Relaxed structures: P4/mmm K2PdCl4(111) on P42/mnm SnO2(100)

1 cell of K2PdCl4(111) on 4 of SnO2(100), with [10-1] along [01-2]; the film is strained by +0.6% and −4.0% in the plane and +1.5% along its normal. The learned potential PET-MAD placed the film on the substrate, for up to three pairs of terminations. DFT then relaxed up to 6 Å on each side of the interface, with the rest of the substrate held and the rest of the film rigid, and the same atoms of each slab alone.

The interface (24 Cl, 12 K, 64 O, 6 Pd and 32 Sn atoms), relaxed in r2SCAN+rVV10:
138
Lattice="6.4097 4.7519 0 -6.4097 4.7519 0 0 0 53.76" pbc="T T F"
O -0.001 1.725 7.418
O -3.206 6.477 7.418
O -0.001 6.477 7.418
O 3.204 6.477 7.418
Sn -1.603 2.321 8.453
Sn 1.601 2.321 8.453
Sn -1.604 7.073 8.453
Sn 1.601 7.073 8.453
O -3.205 3.425 9.312
O 0 3.425 9.312
O 3.205 3.425 9.312
O 0 8.177 9.312
O -4.809 5.725 9.97
O -1.604 5.725 9.97
O 1.601 5.725 9.97
O 4.806 5.725 9.97
Sn -0.001 0.005 10.854
Sn -3.206 4.757 10.854
Sn -0.001 4.757 10.854
Sn 3.203 4.757 10.854
O -4.809 3.822 11.762
O -1.604 3.822 11.762
O 1.601 3.822 11.762
O 4.806 3.822 11.762
O 0 1.451 12.314
O -3.205 6.203 12.314
O 0 6.203 12.314
O 3.205 6.203 12.314
Sn -1.602 2.376 13.226
Sn 1.602 2.376 13.226
Sn -1.602 7.128 13.226
Sn 1.602 7.128 13.226
O -3.205 3.299 14.15
O 0 3.3 14.15
O 3.205 3.299 14.15
O 0 8.052 14.15
O -4.807 5.676 14.679
O -1.602 5.676 14.679
O 1.602 5.675 14.679
O 4.807 5.676 14.679
Sn 0 0 15.602
Sn -3.205 4.752 15.602
Sn 0 4.752 15.602
Sn 3.205 4.752 15.602
O -4.807 3.828 16.526
O -1.602 3.828 16.526
O 1.602 3.828 16.526
O 4.807 3.828 16.526
O 0 1.452 17.055
O -3.205 6.204 17.055
O 0 6.204 17.055
O 3.205 6.204 17.055
Sn -1.602 2.376 17.978
Sn 1.602 2.376 17.978
Sn -1.602 7.128 17.978
Sn 1.602 7.128 17.978
O -3.205 3.299 18.902
O 0 3.3 18.902
O 3.205 3.299 18.902
O 0 8.052 18.902
O -4.807 5.676 19.431
O -1.602 5.676 19.431
O 1.602 5.675 19.431
O 4.807 5.676 19.431
Sn 0 0 20.354
Sn -3.205 4.752 20.354
Sn 0 4.752 20.354
Sn 3.205 4.752 20.354
O -4.807 3.831 21.267
O -1.598 3.814 21.263
O 1.597 3.816 21.267
O 4.807 3.828 21.257
O 0 1.429 21.829
O -3.203 6.191 21.817
O 0.006 6.212 21.804
O 3.197 6.189 21.824
Sn -1.603 2.355 22.722
Sn 1.601 2.367 22.727
Sn -1.591 7.144 22.715
Sn 1.593 7.16 22.736
O -0.013 3.325 23.628
O 3.202 3.348 23.576
O -3.176 3.35 23.588
O -0.014 8.135 23.619
O -1.595 5.769 24.214
O 1.595 5.792 24.226
O -4.8 5.82 24.301
O 4.799 5.802 24.317
Sn -3.206 4.702 25.08
Sn 0.002 4.71 25.095
Sn 3.199 4.68 25.078
Sn 0.003 9.454 25.221
O -4.756 3.884 26.01
O 4.75 3.922 26.1
O 1.601 4.111 26.126
O -1.608 4.245 26.232
Cl -0.079 1.543 27.337
K 4.814 3.816 28.842
K -1.593 3.793 28.903
Pd 1.618 1.43 28.963
Cl 1.58 3.733 29.14
Cl -4.854 3.874 29.082
Cl -2.991 6.165 30.394
Cl 3.78 6.168 30.622
Pd -0.86 1.414 32.113
Cl -0.885 3.727 32.136
Cl -0.877 8.604 32.113
K -4.08 3.769 32.15
K 2.346 3.807 32.17
Cl 0.924 1.409 33.59
Cl 1.166 6.169 33.858
Cl -3.447 3.719 35.316
K -0.227 3.789 35.305
Cl 2.994 3.859 35.296
Pd 2.979 6.165 35.304
K -0.225 8.544 35.304
Cl -1.615 1.409 36.753
Cl -1.373 6.169 37.022
K -2.766 3.789 38.468
K 3.646 3.792 38.467
Cl 0.455 3.859 38.459
Pd 0.44 6.165 38.468
Cl 0.424 8.471 38.48
Cl 2.256 6.162 39.916
Cl -3.912 6.169 40.185
Cl 4.313 3.732 41.631
K 1.116 3.78 41.647
Cl -2.088 3.853 41.617
Pd -2.094 6.169 41.623
K 1.117 8.555 41.645
Cl -0.284 6.17 43.071
Cl -0.03 1.413 43.464
Pd 1.851 1.41 44.838
Cl 1.814 3.728 44.846
K 4.953 3.728 44.761
Cl -4.59 3.839 44.836
K -1.456 3.862 44.754
Cl -2.759 6.164 46.288

The strained slab of P4/mmm K2PdCl4(111) alone (24 Cl, 12 K and 6 Pd atoms), relaxed in r2SCAN+rVV10:
42
Lattice="6.4097 4.7519 0 -6.4097 4.7519 0 0 0 32" pbc="T T F"
Cl -0.203 1.412 6.62
Pd 1.601 1.412 8.059
K -1.512 3.718 8.111
Cl 1.631 3.73 8.069
Cl -4.779 3.846 8.07
K 4.896 3.858 8.11
Cl -2.933 6.164 9.441
Cl 3.724 6.164 9.827
K -4.091 3.806 11.225
K 2.318 3.772 11.226
Pd -0.877 1.411 11.267
Cl -0.884 3.725 11.265
Cl -0.884 8.602 11.26
Cl 0.94 1.409 12.7
Cl 1.182 6.169 12.969
Cl -3.431 3.719 14.427
K -0.211 3.789 14.416
Cl 3.01 3.859 14.407
Pd 2.995 6.165 14.415
K -0.209 8.544 14.414
Cl -1.599 1.409 15.864
Cl -1.357 6.169 16.132
K -2.75 3.789 17.579
K 3.662 3.792 17.578
Cl 0.471 3.859 17.57
Pd 0.457 6.165 17.578
Cl 0.44 8.471 17.59
Cl 2.272 6.162 19.027
Cl -3.896 6.169 19.295
Cl 4.329 3.732 20.741
Cl -2.072 3.853 20.727
Pd -2.078 6.169 20.733
K 1.132 3.78 20.758
K 1.133 8.555 20.755
Cl -0.268 6.17 22.181
Cl -0.014 1.413 22.574
Pd 1.867 1.41 23.949
K 4.969 3.728 23.871
Cl -4.574 3.839 23.947
K -1.44 3.862 23.864
Cl 1.83 3.728 23.957
Cl -2.743 6.164 25.398
